Relaxed structures: AgIn with Cu on 5 of 10 Ag sites and Pb on 2 of 10 In sites

The cell and atoms relaxed within their starting symmetry. The learned potential PET-MAD chose the sites of any additives.

The crystal (Ag5Cu5In8Pb2), relaxed in r2SCAN:
{"group": "P-1", "cell": {"a": 6.966, "b": 7.141, "c": 8.867, "alpha": 81.02, "beta": 82.57, "gamma": 69.22}, "sites": [["Ag", "1h", 0.5, 0.5, 0.5], ["Ag", "2i", 0.0406, 0.0583, 0.7764], ["Ag", "2i", 0.0617, 0.681, 0.4938], ["Cu", "1c", 0, 0.5, 0], ["Cu", "2i", 0.3595, 0.7537, 0.2519], ["Cu", "2i", 0.4533, 0.9792, 0.7572], ["In", "2i", 0.2243, 0.3802, 0.7352], ["In", "2i", 0.2542, 0.1097, 0.0498], ["In", "2i", 0.2664, 0.3929, 0.2798], ["In", "2i", 0.2942, 0.9528, 0.497], ["Pb", "2i", 0.2896, 0.6853, 0.9544]]}
